Relaxed point defects in Hf4TaN4 (I4/m)

Each is one defect in a periodic cell, named by the atoms that it adds and removes. Nearby atoms may have rearranged, and its site needn't be the most stable one. Unless it was free, the lattice is the bulk crystal's, which may come from another functional.

Pr in place of one Hf atom (Hf31N32PrTa8), relaxed in r2SCAN:
72
Lattice="-7.0222 7.0222 0 7.0222 0 9.1239 14.0445 14.0445 18.2479" pbc="T T T"
N -1.39 4.196 2.284
Hf -4.919 7.707 2.293
Hf 1.408 2.819 4.609
N 0.687 4.913 4.582
N -2.106 6.335 4.561
Hf -2.814 8.434 4.57
N 4.2 1.399 6.847
Ta 3.519 3.505 6.841
N 2.823 5.615 6.845
Hf 2.103 7.707 6.831
Hf -0.688 9.114 6.835
N -1.39 11.218 6.84
Hf 0.69 4.926 6.852
N 6.239 2.076 9.124
Hf 5.63 4.2 9.124
Hf 2.845 5.532 9.124
N 4.917 6.307 9.124
N 2.169 7.552 9.124
Hf 4.233 8.374 9.124
Pr 1.514 9.864 9.124
N 0.648 12.1 9.124
Hf 7.721 4.925 11.437
Hf 4.926 6.323 11.415
N 4.201 8.415 11.417
Hf 6.318 9.119 11.407
N 5.624 11.229 11.4
N 2.818 12.659 11.415
Hf 2.09 14.747 11.41
Ta 3.533 10.546 11.48
N 8.44 2.824 11.563
Hf 8.43 9.841 13.639
Hf 9.845 5.611 13.696
Ta 7.024 7.018 13.682
N 9.133 7.71 13.678
N 6.336 9.131 13.683
Hf 5.604 11.223 13.685
N 7.709 11.935 13.666
N 4.916 13.357 13.687
Ta 7.024 14.041 13.69
Hf 4.208 15.456 13.678
N 8.44 9.846 15.809
Ta 10.555 10.546 15.892
Hf 7.721 11.947 15.935
Hf 11.948 6.323 15.957
N 11.223 8.415 15.954
N 9.84 12.659 15.957
Hf 9.112 14.747 15.962
Hf 6.318 16.141 15.965
N 5.624 18.252 15.971
Ta 14.023 7.07 18.248
N 13.331 9.167 18.248
Hf 12.588 11.225 18.248
Hf 9.823 12.689 18.248
N 11.925 13.366 18.248
Ta 14.042 14.039 18.248
N 9.113 14.75 18.248
Hf 11.203 15.468 18.248
Hf 8.412 16.862 18.248
N 7.7 18.955 18.248
N 15.438 9.849 20.508
Hf 14.734 11.948 20.52
Hf 11.939 13.355 20.531
N 11.222 15.444 20.525
Hf 13.356 16.137 20.537
Ta 10.541 17.55 20.531
N 9.846 19.659 20.526
Hf 16.868 12.633 22.8
N 16.155 14.732 22.818
N 13.358 16.153 22.813
Hf 12.626 18.246 22.811
Hf 18.961 13.355 25.089
N 15.438 16.871 25.111

Pr in place of one Ta atom (Hf32N32PrTa7), relaxed in r2SCAN:
72
Lattice="-7.0222 7.0222 0 7.0222 0 9.1239 14.0445 14.0445 18.2479" pbc="T T T"
N -1.399 4.227 2.292
Hf -4.858 7.753 2.292
Hf 1.422 2.815 4.553
N 0.689 4.912 4.575
N -2.108 6.338 4.575
Ta 0.003 7.024 4.603
Hf -2.81 8.443 4.574
N 4.196 1.395 6.84
Ta 3.515 3.513 6.836
Hf 0.732 4.863 6.835
N 2.833 5.631 6.84
Hf 2.164 7.753 6.835
Hf -0.726 9.185 6.835
N -1.399 11.249 6.834
N 6.263 2.276 9.125
Hf 5.582 4.275 9.125
Hf 2.846 5.609 9.125
N 4.919 6.385 9.125
Pr 0.003 7.024 9.126
N 2.278 7.788 9.125
Hf 4.277 8.467 9.125
Hf 1.419 9.867 9.125
N 0.642 11.94 9.125
N 8.419 2.831 11.411
Hf 7.715 4.928 11.421
Hf 4.93 6.335 11.421
N 4.228 8.426 11.416
Hf 6.336 9.12 11.421
Ta 3.515 10.536 11.415
N 5.633 11.217 11.411
N 2.801 12.644 11.416
Hf 2.1 14.736 11.421
Hf 9.839 5.605 13.698
N 9.137 7.71 13.699
N 6.34 9.136 13.699
Hf 8.445 9.837 13.698
Hf 5.607 11.233 13.677
N 7.711 11.934 13.675
N 4.914 13.361 13.675
Hf 4.212 15.465 13.677
Hf 11.952 6.335 15.953
N 11.25 8.426 15.958
N 8.419 9.854 15.964
Ta 10.537 10.535 15.96
Hf 7.715 11.95 15.953
N 9.823 12.644 15.958
Hf 9.122 14.736 15.953
Hf 6.336 16.142 15.953
N 5.632 18.239 15.964
N 13.409 9.131 18.249
Hf 12.633 11.204 18.249
Hf 9.775 12.603 18.249
N 11.774 13.284 18.249
Ta 7.026 14.046 18.249
N 9.132 14.685 18.249
Hf 11.206 15.462 18.249
Hf 8.469 16.795 18.249
N 7.789 18.794 18.249
N 15.45 9.822 20.54
Hf 14.777 11.885 20.54
Hf 11.887 13.318 20.54
N 11.219 15.439 20.535
Hf 13.319 16.207 20.54
Ta 10.537 17.557 20.539
N 9.855 19.676 20.535
Hf 16.861 12.627 22.801
Ta 14.048 14.046 22.771
N 16.16 14.732 22.799
N 13.362 16.158 22.799
Hf 12.629 18.255 22.821
Hf 18.909 13.317 25.083
N 15.45 16.844 25.082

Pr in place of one N atom (Hf32N31PrTa8), relaxed in r2SCAN:
72
Lattice="-7.0222 7.0222 0 7.0222 0 9.1239 14.0445 14.0445 18.2479" pbc="T T T"
N -1.38 4.201 2.263
Hf -4.913 7.733 2.299
N -2.076 6.341 4.542
Hf -2.784 8.43 4.549
Hf 1.44 2.799 4.585
N 0.725 4.909 4.619
N 4.199 1.365 6.806
Ta 3.466 3.49 6.77
Hf 0.694 4.954 6.838
N 2.829 5.645 6.824
Hf 2.109 7.733 6.825
Hf -0.684 9.157 6.869
N -1.38 11.224 6.861
N 6.283 2.151 9.124
Hf 4.7 3.883 9.124
Pr 6.976 4.755 9.124
Hf 2.677 5.717 9.124
N 4.898 6.236 9.124
Ta 0.017 7.028 9.124
N 2.131 7.756 9.124
Hf 4.249 8.429 9.124
Hf 1.625 9.778 9.124
N 8.453 2.796 11.444
Hf 4.984 6.315 11.366
N 4.224 8.414 11.412
Hf 6.343 9.142 11.423
Ta 3.541 10.53 11.441
N 5.637 11.233 11.402
Hf 2.093 14.726 11.417
N 2.894 12.663 11.458
Hf 7.861 4.916 11.621
N 7.747 11.931 13.629
Hf 9.894 5.627 13.722
Ta 7.04 7.03 13.696
N 9.166 7.711 13.688
N 6.357 9.132 13.698
Hf 8.462 9.821 13.663
Hf 5.628 11.22 13.685
N 4.946 13.363 13.706
Hf 4.238 15.452 13.699
Hf 7.861 11.938 15.751
N 8.453 9.819 15.928
Ta 10.564 10.53 15.931
N 9.916 12.663 15.914
Hf 6.343 16.164 15.948
Hf 12.006 6.315 16.006
N 11.246 8.414 15.96
Hf 9.116 14.726 15.954
N 5.637 18.255 15.97
N 13.347 9.243 18.248
Hf 12.627 11.245 18.248
Hf 9.837 12.623 18.248
N 11.974 13.324 18.248
Ta 7.098 14.361 18.248
N 9.169 14.781 18.248
Hf 11.213 15.295 18.248
Hf 8.501 16.92 18.248
N 7.691 18.963 18.248
N 15.447 9.864 20.528
Hf 14.739 11.976 20.534
Hf 13.36 16.18 20.502
N 9.851 19.69 20.548
Hf 11.972 13.347 20.556
N 11.221 15.409 20.566
Ta 10.488 17.534 20.601
Hf 16.916 12.649 22.774
Ta 14.062 14.052 22.8
N 16.188 14.733 22.808
N 13.379 16.154 22.798
Hf 12.65 18.243 22.811
Hf 18.994 13.347 25.064
N 15.447 16.886 25.091
